Relaxed surfaces of MnPd2 (Cmmm)

Miller indices refer to the conventional cell with roughly a = 4.0 Å, b = 11.9 Å, c = 3.8 Å. A slab's termination, or an adsorbate's site, needn't be the most stable one. Unless it was free, the lattice is the bulk crystal's, which may come from another functional.

A (131) slab (10 Mn and 20 Pd atoms), relaxed in r2SCAN:
30
Lattice="5.4781 0 0 1.1411 7.2223 0 0 0 23.3483" pbc="T T F"
Pd 5.59 1.625 7.205
Mn 2.862 1.763 7.249
Pd 1.477 4.102 7.172
Pd 4.211 4.122 7.176
Mn 5.523 6.446 7.191
Pd 2.774 6.526 7.204
Pd 3.068 0.124 9.402
Pd 1.596 2.566 9.447
Pd 4.329 2.568 9.434
Mn 2.909 4.908 9.36
Pd 5.653 4.987 9.447
Mn 0.33 0.201 9.453
Pd 1.606 5.794 11.643
Pd 1.75 1.009 11.674
Pd 4.489 1.009 11.674
Pd 3.035 3.446 11.705
Mn 5.774 3.373 11.662
Mn 4.345 5.867 11.686
Mn 3.171 1.816 13.896
Pd 0.433 1.894 13.946
Pd 4.467 4.253 13.902
Pd 3.046 6.674 13.901
Pd 5.79 6.671 13.915
Mn 1.733 4.332 13.989
Mn 0.638 0.254 16.099
Pd 3.389 0.392 16.144
Pd 1.868 2.713 16.144
Mn 4.597 2.793 16.158
Pd 3.165 5.138 16.177
Pd 5.908 5.118 16.172

A (010) slab (4 Mn and 8 Pd atoms), relaxed in r2SCAN:
12
Lattice="3.7644 0 0 0 3.9798 0 0 0 24.2547" pbc="T T F"
Pd 1.882 0 7.159
Mn 0 1.99 7.243
Pd 0 0 9.143
Pd 1.882 1.99 9.16
Mn 0 1.99 11.072
Pd 1.882 0 11.18
Pd 1.882 1.99 13.075
Mn 0 0 13.182
Pd 1.882 0 15.096
Pd 0 1.99 15.113
Mn 0 0 17.01
Pd 1.882 1.99 17.096

A (001) slab (6 Mn and 12 Pd atoms), relaxed in r2SCAN with the first 6 atoms held:
18
Lattice="3.9798 0 0 1.9899 5.9441 0 0 0 23.691" pbc="T T F"
Pd 0 0 10.904
Mn 1.99 1.924 10.904
Mn 3.98 4.02 10.904
Pd 1.99 0 12.787
Pd 3.98 2.015 12.787
Pd 1.99 3.929 12.787
Pd 0 0 7.092
Mn 1.99 1.837 7.208
Mn 3.98 4.107 7.209
Pd 1.99 0 9.03
Pd 3.98 2.014 8.978
Pd 1.989 3.93 8.978
Pd 0 0 14.674
Mn 1.99 1.909 14.697
Mn 3.98 4.035 14.697
Pd 1.99 0 16.55
Pd 3.98 2.022 16.469
Pd 1.99 3.922 16.469

A (100) slab (12 Mn and 24 Pd atoms), relaxed in r2SCAN:
36
Lattice="3.7644 0 0 0 11.8882 0 0 0 24.2296" pbc="T T F"
Pd 0 0 7.145
Pd 1.882 2.065 7.189
Mn 0 4.026 7.184
Pd 1.882 5.944 7.157
Mn 0 7.862 7.184
Pd 1.882 9.824 7.189
Pd 1.882 0 9.109
Mn 0 1.901 9.095
Pd 1.882 3.941 9.141
Pd 0 5.944 9.135
Pd 1.882 7.947 9.141
Mn 0 9.987 9.095
Pd 0 0 11.103
Pd 1.882 2.019 11.118
Mn 0 4.019 11.125
Pd 1.882 5.944 11.146
Mn 0 7.869 11.125
Pd 1.882 9.869 11.118
Pd 1.882 0 13.084
Mn 0 1.925 13.105
Pd 1.882 3.925 13.112
Pd 0 5.944 13.127
Pd 1.882 7.963 13.112
Mn 0 9.963 13.105
Pd 0 0 15.094
Pd 1.882 2.003 15.088
Mn 0 4.043 15.135
Pd 1.882 5.944 15.121
Mn 0 7.846 15.135
Pd 1.882 9.885 15.088
Mn 0 1.918 17.046
Pd 1.882 3.88 17.04
Pd 1.882 8.009 17.04
Mn 0 9.971 17.046
Pd 1.882 0 17.072
Pd 0 5.944 17.084
